Relaxed structures from a DFT study of Co on Si's site at the Frank partial of interstitial type in Si (Fd-3m)

They can include metastable forms and reference structures, such as a clean host or a free molecule. Learned potentials proposed many of the starting structures, and made any amorphous part.

The defect in the dipole's cell (CoSi623, charge +1, net moment 0.2 μB), relaxed in r2SCAN:
624
Lattice="20.0514 -20.3168 -0.0005 20.2121 20.3168 -0.0013 0 0 15.3992" pbc="T T T"
Si 25.36 -12.389 0.019
Si 18.653 -9.757 0.021
Si 14.122 -9.167 0.011
Si 20.902 -9.007 0.037
Si 14.141 -6.773 0.046
Si 30.035 6.464 0.005
Si 25.575 6.783 0.035
Si 18.802 9.021 0.034
Si 25.588 9.176 0.001
Si 21.05 9.771 0.014
Si 14.335 12.401 0.017
Si 16.61 12.974 -0.002
Si 25.377 -10.044 0.051
Si 27.662 -9.516 0.09
Si 27.661 -7.133 0.096
Si 20.929 -6.656 0.071
Si 29.925 -6.556 0.1
Si 23.209 -5.967 0.084
Si 16.376 -5.897 0.065
Si 29.948 -4.161 0.117
Si 23.256 -3.592 0.117
Si 16.39 -3.516 0.112
Si 25.541 -2.88 0.128
Si 11.804 -2.813 0.12
Si 18.671 -2.736 0.117
Si 21.05 2.751 0.113
Si 27.907 2.816 0.079
Si 23.331 3.53 0.101
Si 16.459 3.603 0.129
Si 23.339 5.911 0.057
Si 16.5 5.979 0.091
Si 9.778 6.561 0.124
Si 18.78 6.669 0.069
Si 12.044 7.142 0.109
Si 12.04 9.526 0.089
Si 14.325 10.056 0.052
Si 25.488 -0.462 0.203
Si 18.725 -0.364 0.179
Si 21.004 0.379 0.172
Si 14.17 2.895 0.16
Si 9.76 4.163 0.173
Si 27.724 0.337 0.267
Si 14.18 0.474 0.272
Si 11.917 -0.296 0.425
Si 8.294 -1.339 1.476
Co 30.888 1.255 1.51
Si 6.006 -1.136 1.605
Si 33.587 -1.009 1.716
Si 5.943 1.127 1.666
Si 33.143 1.27 1.694
Si 3.831 1.959 1.749
Si 37.775 1.981 1.75
Si 22.076 18.349 1.742
Si 19.715 -19.144 1.765
Si 6.386 -4.771 1.843
Si 8.503 -3.636 1.842
Si 35.727 -1.869 1.779
Si 22.127 16.008 1.839
Si 19.928 19.163 1.764
Si 24.117 -16.059 1.877
Si 17.562 -15.993 1.852
Si 19.757 -15.197 1.866
Si 13.091 -13.195 1.888
Si 26.444 -13.249 1.943
Si 19.76 -12.864 1.904
Si 15.273 -12.226 1.902
Si 21.997 -12.132 1.922
Si 15.282 -9.869 1.933
Si 10.816 -9.576 1.898
Si 17.51 -9.012 1.949
Si 10.863 -7.194 1.892
Si 33.318 -4.729 1.893
Si 35.596 -4.193 1.874
Si 31.351 3.456 1.905
Si 6.363 4.741 1.901
Si 33.341 4.799 1.869
Si 28.86 7.19 1.893
Si 22.2 9.03 1.941
Si 28.903 9.577 1.892
Si 24.429 9.886 1.921
Si 17.704 12.157 1.917
Si 24.434 12.244 1.887
Si 19.939 12.886 1.897
Si 26.618 13.218 1.868
Si 13.251 13.26 1.942
Si 19.93 15.218 1.857
Si 28.742 -10.437 2.018
Si 22.026 -9.793 1.958
Si 24.306 -9.158 1.977
Si 30.998 -7.488 2.016
Si 24.341 -6.786 2.003
Si 17.528 -6.651 1.986
Si 26.63 -6.151 2.019
Si 12.984 -6.031 1.973
Si 19.792 -5.876 1.999
Si 26.706 -3.72 2.037
Si 12.973 -3.594 2.035
Si 19.827 -3.512 2.036
Si 29.007 -3.023 2.036
Si 22.118 -2.783 2.046
Si 15.235 -2.735 2.044
Si 24.498 2.748 2.029
Si 19.894 3.53 2.034
Si 26.764 3.602 2.012
Si 19.923 5.894 1.997
Si 26.735 6.038 1.961
Si 13.111 6.207 2.038
Si 22.186 6.668 1.977
Si 15.392 6.825 2.012
Si 8.697 7.498 2.034
Si 15.413 9.189 1.978
Si 17.687 9.82 1.955
Si 10.958 10.447 2.016
Si 29.085 -0.471 2.098
Si 22.156 -0.407 2.104
Si 17.581 0.423 2.111
Si 24.432 0.351 2.14
Si 17.605 2.799 2.056
Si 10.794 3.156 2.133
Si 13.074 3.8 2.075
Si 15.312 -0.339 2.169
Si 10.875 0.717 2.425
Si 8.82 -0.068 3.339
Si 31.067 0.286 3.431
Si 34.539 1.936 3.498
Si 5.027 -1.928 3.552
Si 36.718 1.187 3.638
Si 7.144 1.596 3.586
Si 20.736 -18.339 3.691
Si 32.5 -1.595 3.684
Si 2.87 -1.157 3.657
Si 36.818 -1.125 3.674
Si 2.825 1.157 3.674
Si 18.905 18.36 3.686
Si 20.831 -15.997 3.785
Si 23.049 -15.258 3.804
Si 16.48 -15.224 3.788
Si 16.439 -12.901 3.821
Si 23.082 -12.943 3.844
Si 18.651 -12.092 3.834
Si 11.962 -10.225 3.826
Si 9.712 -6.542 3.806
Si 5.181 -4.218 3.758
Si 9.729 -4.15 3.79
Si 32.253 -3.891 3.833
Si 7.443 3.882 3.823
Si 30.041 4.133 3.781
Si 34.532 4.227 3.784
Si 30.019 6.537 3.8
Si 32.134 7.728 3.812
Si 25.588 9.176 3.847
Si 27.751 10.239 3.815
Si 21.052 12.111 3.824
Si 27.792 12.607 3.796
Si 23.265 12.919 3.808
Si 16.612 12.971 3.833
Si 23.223 15.241 3.769
Si 16.631 15.289 3.787
Si 18.852 16.017 3.776
Si 25.363 -12.385 3.868
Si 25.381 -10.039 3.899
Si 18.66 -9.75 3.87
Si 27.665 -9.509 3.937
Si 14.125 -9.159 3.86
Si 20.91 -8.999 3.886
Si 27.662 -7.121 3.943
Si 14.142 -6.768 3.895
Si 20.941 -6.647 3.918
Si 29.92 -6.528 3.942
Si 23.223 -5.956 3.932
Si 16.377 -5.894 3.915
Si 27.958 2.842 3.945
Si 23.335 3.531 3.945
Si 23.34 5.911 3.904
Si 16.5 5.979 3.94
Si 18.78 6.67 3.918
Si 25.575 6.783 3.881
Si 18.802 9.021 3.882
Si 12.039 9.527 3.938
Si 21.051 9.77 3.862
Si 14.325 10.054 3.9
Si 14.336 12.399 3.864
Si 29.937 -4.115 3.962
Si 23.279 -3.579 3.96
Si 16.392 -3.514 3.961
Si 25.579 -2.874 3.974
Si 11.803 -2.813 3.969
Si 18.673 -2.734 3.965
Si 25.656 -0.461 4.046
Si 18.727 -0.363 4.026
Si 21.008 0.38 4.016
Si 21.053 2.752 3.96
Si 14.17 2.894 4.009
Si 16.458 3.603 3.978
Si 9.758 4.163 4.023
Si 9.777 6.561 3.974
Si 12.043 7.143 3.959
Si 27.982 0.336 4.132
Si 14.178 0.473 4.122
Si 11.914 -0.295 4.275
Si 8.292 -1.339 5.326
Si 6.004 -1.137 5.456
Si 5.939 1.125 5.516
Si 33.76 1.171 5.507
Si 31.49 1.443 5.459
Si 19.701 -19.141 5.603
Si 35.854 -1.947 5.611
Si 33.755 -1.096 5.569
Si 3.827 1.959 5.599
Si 37.757 1.986 5.58
Si 22.07 18.352 5.589
Si 19.919 19.163 5.609
Si 24.116 -16.059 5.726
Si 17.567 -15.99 5.706
Si 19.761 -15.2 5.718
Si 13.1 -13.181 5.735
Si 15.281 -12.214 5.75
Si 10.815 -9.571 5.749
Si 10.861 -7.192 5.742
Si 6.386 -4.771 5.692
Si 35.635 -4.247 5.725
Si 8.503 -3.635 5.692
Si 31.224 3.721 5.737
Si 33.342 4.817 5.713
Si 28.859 7.196 5.735
Si 28.901 9.582 5.738
Si 24.434 12.244 5.736
Si 19.941 12.885 5.745
Si 26.618 13.218 5.717
Si 19.931 15.216 5.704
Si 22.126 16.009 5.687
Si 26.443 -13.247 5.792
Si 19.759 -12.867 5.755
Si 21.994 -12.139 5.772
Si 15.286 -9.86 5.782
Si 22.018 -9.802 5.808
Si 24.294 -9.174 5.827
Si 17.514 -9.007 5.798
Si 17.533 -6.646 5.834
Si 12.983 -6.029 5.822
Si 19.797 -5.872 5.846
Si 33.342 -4.737 5.755
Si 6.363 4.742 5.751
Si 19.924 5.894 5.845
Si 26.734 6.047 5.809
Si 22.187 6.668 5.825
Si 22.201 9.03 5.789
Si 15.413 9.189 5.827
Si 17.687 9.823 5.802
Si 24.43 9.886 5.77
Si 17.704 12.161 5.761
Si 13.257 13.254 5.791
Si 28.743 -10.433 5.866
Si 31 -7.475 5.859
Si 24.319 -6.81 5.856
Si 26.6 -6.192 5.875
Si 26.646 -3.784 5.901
Si 12.972 -3.593 5.884
Si 19.835 -3.508 5.882
Si 28.924 -3.136 5.941
Si 22.13 -2.779 5.888
Si 15.234 -2.734 5.893
Si 22.187 -0.403 5.926
Si 17.606 2.799 5.904
Si 24.501 2.752 5.87
Si 19.896 3.53 5.881
Si 26.759 3.613 5.855
Si 13.073 3.799 5.925
Si 13.11 6.207 5.887
Si 15.392 6.825 5.861
Si 8.697 7.501 5.883
Si 10.958 10.455 5.861
Si 15.312 -0.339 6.017
Si 17.582 0.423 5.957
Si 24.48 0.355 5.951
Si 10.792 3.155 5.982
Si 28.871 -0.695 6.21
Si 10.87 0.717 6.276
Si 8.813 -0.068 7.191
Si 30.887 0.066 7.211
Si 5.024 -1.93 7.402
Si 7.134 1.595 7.439
Si 20.723 -18.341 7.539
Si 32.559 -1.587 7.48
Si 2.867 -1.159 7.505
Si 36.841 -1.139 7.539
Si 2.816 1.156 7.522
Si 36.824 1.176 7.535
Si 34.685 1.961 7.466
Si 18.925 18.353 7.547
Si 20.831 -16 7.637
Si 16.48 -15.215 7.636
Si 5.182 -4.221 7.609
Si 9.728 -4.149 7.641
Si 34.526 4.25 7.634
Si 27.791 12.608 7.646
Si 23.224 15.241 7.617
Si 18.864 16.01 7.63
Si 23.049 -15.262 7.656
Si 16.441 -12.894 7.672
Si 23.079 -12.947 7.694
Si 25.36 -12.39 7.718
Si 18.653 -12.091 7.684
Si 11.963 -10.224 7.676
Si 18.658 -9.75 7.72
Si 14.124 -9.158 7.709
Si 20.906 -9.003 7.736
Si 14.142 -6.766 7.744
Si 9.711 -6.54 7.657
Si 32.259 -3.876 7.67
Si 7.441 3.88 7.673
Si 29.967 4.191 7.662
Si 29.993 6.574 7.669
Si 25.574 6.786 7.731
Si 32.131 7.73 7.66
Si 18.803 9.022 7.73
Si 25.587 9.179 7.698
Si 21.052 9.77 7.711
Si 27.75 10.24 7.666
Si 21.053 12.111 7.673
Si 14.339 12.395 7.716
Si 23.267 12.919 7.657
Si 16.619 12.955 7.69
Si 16.648 15.269 7.653
Si 25.377 -10.045 7.75
Si 27.663 -9.517 7.789
Si 27.66 -7.133 7.798
Si 20.932 -6.652 7.769
Si 29.925 -6.553 7.804
Si 23.211 -5.965 7.784
Si 16.378 -5.893 7.763
Si 29.944 -4.154 7.838
Si 23.259 -3.589 7.815
Si 16.393 -3.513 7.809
Si 25.546 -2.882 7.833
Si 11.802 -2.813 7.819
Si 18.675 -2.734 7.81
Si 21.023 0.38 7.849
Si 21.054 2.752 7.806
Si 27.909 2.835 7.799
Si 23.335 3.53 7.791
Si 16.459 3.603 7.826
Si 23.34 5.911 7.752
Si 16.501 5.979 7.789
Si 9.776 6.561 7.823
Si 18.781 6.67 7.766
Si 12.042 7.143 7.806
Si 12.038 9.527 7.784
Si 14.326 10.051 7.75
Si 25.547 -0.459 7.933
Si 18.737 -0.362 7.865
Si 14.17 2.894 7.858
Si 9.757 4.161 7.873
Si 14.177 0.473 7.969
Si 11.914 -0.296 8.123
Si 27.805 0.314 8.061
Si 8.285 -1.341 9.178
Si 31.384 1.357 9.189
Si 5.996 -1.137 9.308
Si 33.668 1.154 9.344
Si 33.74 -1.107 9.413
Si 5.924 1.125 9.37
Si 22.079 18.348 9.445
Si 19.736 -19.145 9.481
Si 6.387 -4.777 9.546
Si 8.502 -3.637 9.544
Si 35.846 -1.947 9.465
Si 3.808 1.955 9.457
Si 37.805 1.987 9.476
Si 31.198 3.654 9.549
Si 22.132 16.007 9.54
Si 19.932 19.16 9.47
Si 24.113 -16.063 9.578
Si 17.566 -15.988 9.556
Si 19.76 -15.2 9.568
Si 26.44 -13.252 9.643
Si 13.088 -13.199 9.582
Si 19.758 -12.868 9.606
Si 15.27 -12.224 9.599
Si 21.992 -12.141 9.622
Si 15.279 -9.868 9.632
Si 10.814 -9.571 9.6
Si 17.508 -9.013 9.648
Si 10.861 -7.192 9.593
Si 33.334 -4.737 9.597
Si 35.629 -4.248 9.573
Si 6.36 4.738 9.602
Si 33.312 4.793 9.559
Si 28.843 7.218 9.602
Si 22.201 9.031 9.64
Si 28.893 9.594 9.599
Si 24.43 9.887 9.622
Si 17.709 12.152 9.617
Si 24.434 12.245 9.588
Si 19.943 12.882 9.597
Si 26.622 13.21 9.574
Si 13.256 13.253 9.639
Si 19.938 15.213 9.559
Si 28.741 -10.441 9.717
Si 22.014 -9.806 9.658
Si 24.289 -9.18 9.677
Si 31.002 -7.495 9.716
Si 24.312 -6.817 9.706
Si 17.526 -6.652 9.685
Si 26.592 -6.202 9.725
Si 12.984 -6.029 9.673
Si 19.788 -5.878 9.697
Si 12.974 -3.593 9.734
Si 19.822 -3.514 9.733
Si 22.109 -2.785 9.742
Si 15.236 -2.734 9.742
Si 24.479 2.75 9.728
Si 19.895 3.531 9.729
Si 26.737 3.61 9.716
Si 19.924 5.896 9.694
Si 26.726 6.048 9.663
Si 13.111 6.207 9.735
Si 22.188 6.669 9.675
Si 15.393 6.823 9.711
Si 8.695 7.495 9.733
Si 15.414 9.186 9.677
Si 17.69 9.816 9.655
Si 10.958 10.442 9.714
Si 26.629 -3.795 9.751
Si 28.907 -3.155 9.793
Si 22.137 -0.408 9.792
Si 17.585 0.423 9.799
Si 24.403 0.353 9.829
Si 17.605 2.799 9.752
Si 10.793 3.155 9.832
Si 13.074 3.799 9.774
Si 15.314 -0.339 9.862
Si 28.826 -0.717 10.062
Si 10.874 0.716 10.124
Si 8.818 -0.067 11.036
Si 30.85 0.069 11.039
Si 5.02 -1.928 11.258
Si 32.526 -1.587 11.321
Si 7.14 1.596 11.282
Si 34.61 1.94 11.308
Si 20.715 -18.344 11.426
Si 2.861 -1.159 11.367
Si 36.833 -1.14 11.391
Si 2.81 1.155 11.394
Si 36.769 1.174 11.382
Si 18.919 18.355 11.401
Si 20.827 -16.002 11.49
Si 23.046 -15.264 11.506
Si 16.468 -15.225 11.483
Si 16.432 -12.903 11.521
Si 23.076 -12.949 11.545
Si 18.645 -12.097 11.534
Si 11.961 -10.231 11.526
Si 9.713 -6.544 11.51
Si 5.18 -4.219 11.461
Si 9.73 -4.151 11.491
Si 32.249 -3.879 11.514
Si 7.443 3.881 11.522
Si 29.972 4.159 11.494
Si 34.511 4.234 11.476
Si 29.999 6.549 11.51
Si 32.128 7.722 11.508
Si 27.757 10.228 11.537
Si 21.052 12.111 11.527
Si 27.795 12.599 11.509
Si 23.265 12.919 11.51
Si 16.619 12.956 11.539
Si 23.223 15.241 11.473
Si 16.647 15.271 11.499
Si 18.861 16.012 11.478
Si 25.358 -12.393 11.569
Si 25.373 -10.049 11.6
Si 18.652 -9.756 11.57
Si 27.659 -9.522 11.638
Si 14.122 -9.162 11.56
Si 20.9 -9.008 11.586
Si 27.654 -7.141 11.647
Si 14.14 -6.77 11.595
Si 20.926 -6.658 11.619
Si 23.204 -5.972 11.633
Si 16.375 -5.896 11.614
Si 27.903 2.819 11.646
Si 23.322 3.534 11.646
Si 23.337 5.914 11.606
Si 16.501 5.979 11.64
Si 18.781 6.67 11.619
Si 25.573 6.788 11.586
Si 18.802 9.022 11.585
Si 25.588 9.178 11.552
Si 12.04 9.522 11.637
Si 21.052 9.77 11.563
Si 14.327 10.049 11.599
Si 14.34 12.393 11.563
Si 29.92 -6.564 11.651
Si 29.934 -4.17 11.684
Si 23.246 -3.596 11.664
Si 16.39 -3.516 11.661
Si 25.53 -2.892 11.683
Si 11.804 -2.814 11.669
Si 18.669 -2.736 11.664
Si 18.714 -0.364 11.72
Si 20.987 0.38 11.707
Si 21.044 2.753 11.659
Si 14.171 2.895 11.708
Si 16.46 3.603 11.677
Si 9.758 4.161 11.723
Si 9.777 6.56 11.674
Si 12.044 7.139 11.658
Si 25.518 -0.469 11.779
Si 14.183 0.473 11.818
Si 27.774 0.291 11.912
Si 11.919 -0.296 11.972
Si 8.294 -1.339 13.025
Si 31.315 1.311 13.057
Si 6.006 -1.136 13.156
Si 5.945 1.126 13.217
Si 33.608 1.153 13.215
Si 19.667 -19.143 13.349
Si 35.823 -1.941 13.312
Si 33.713 -1.109 13.257
Si 3.834 1.958 13.304
Si 22.061 18.353 13.304
Si 19.906 19.162 13.332
Si 24.117 -16.059 13.428
Si 17.552 -15.998 13.404
Si 19.75 -15.207 13.418
Si 13.084 -13.209 13.43
Si 15.265 -12.229 13.449
Si 10.862 -7.199 13.445
Si 6.387 -4.77 13.394
Si 33.339 -4.742 13.433
Si 35.628 -4.244 13.417
Si 8.504 -3.635 13.392
Si 37.709 1.977 13.353
Si 31.205 3.617 13.38
Si 33.309 4.781 13.407
Si 24.434 12.244 13.438
Si 19.939 12.886 13.449
Si 26.617 13.22 13.421
Si 19.929 15.218 13.412
Si 22.124 16.01 13.392
Si 26.443 -13.249 13.493
Si 19.749 -12.875 13.456
Si 21.985 -12.147 13.472
Si 15.278 -9.872 13.482
Si 22.009 -9.812 13.508
Si 10.816 -9.582 13.452
Si 24.283 -9.188 13.527
Si 17.507 -9.015 13.499
Si 17.525 -6.654 13.535
Si 12.983 -6.033 13.524
Si 19.788 -5.879 13.549
Si 6.363 4.741 13.451
Si 19.923 5.893 13.547
Si 26.731 6.042 13.512
Si 22.186 6.668 13.528
Si 28.878 7.153 13.476
Si 22.2 9.03 13.492
Si 15.413 9.189 13.528
Si 28.911 9.552 13.465
Si 17.687 9.824 13.508
Si 24.429 9.886 13.473
Si 17.703 12.162 13.474
Si 13.257 13.25 13.484
Si 28.742 -10.438 13.568
Si 31.004 -7.494 13.564
Si 24.303 -6.827 13.555
Si 26.581 -6.214 13.574
Si 26.612 -3.814 13.595
Si 12.973 -3.595 13.585
Si 19.821 -3.516 13.585
Si 28.881 -3.178 13.626
Si 22.109 -2.785 13.595
Si 15.235 -2.735 13.594
Si 22.118 -0.408 13.637
Si 17.604 2.799 13.606
Si 24.476 2.751 13.575
Si 19.894 3.529 13.584
Si 26.737 3.614 13.556
Si 13.075 3.799 13.624
Si 13.111 6.207 13.587
Si 15.393 6.825 13.562
Si 8.697 7.497 13.584
Si 10.959 10.443 13.564
Si 15.312 -0.339 13.718
Si 17.581 0.422 13.66
Si 24.374 0.357 13.665
Si 10.794 3.155 13.682
Si 28.817 -0.753 13.866
Si 10.877 0.717 13.974
Si 8.823 -0.069 14.887
Si 30.777 0.015 14.941
Si 5.028 -1.928 15.103
Si 7.148 1.596 15.135
Si 20.736 -18.34 15.247
Si 32.486 -1.6 15.155
Si 2.872 -1.157 15.209
Si 2.825 1.157 15.225
Si 34.446 1.92 15.24
Si 20.829 -15.998 15.337
Si 16.464 -15.234 15.333
Si 5.18 -4.218 15.309
Si 9.73 -4.149 15.34
Si 32.26 -3.891 15.347
Si 36.785 -1.134 15.255
Si 36.651 1.176 15.277
Si 34.505 4.224 15.325
Si 27.792 12.607 15.348
Si 23.223 15.241 15.319
Si 18.848 16.018 15.332
Si 18.883 18.362 15.263
Si 23.047 -15.26 15.355
Si 16.427 -12.909 15.37
Si 23.079 -12.945 15.394
Si 18.642 -12.099 15.384
Si 11.961 -10.241 15.377
Si 9.712 -6.542 15.357
Si 7.445 3.882 15.372
Si 30.055 4.006 15.39
Si 32.129 7.704 15.362
Si 27.751 10.238 15.371
Si 21.052 12.112 15.376
Si 23.265 12.919 15.358
Si 16.627 15.294 15.361
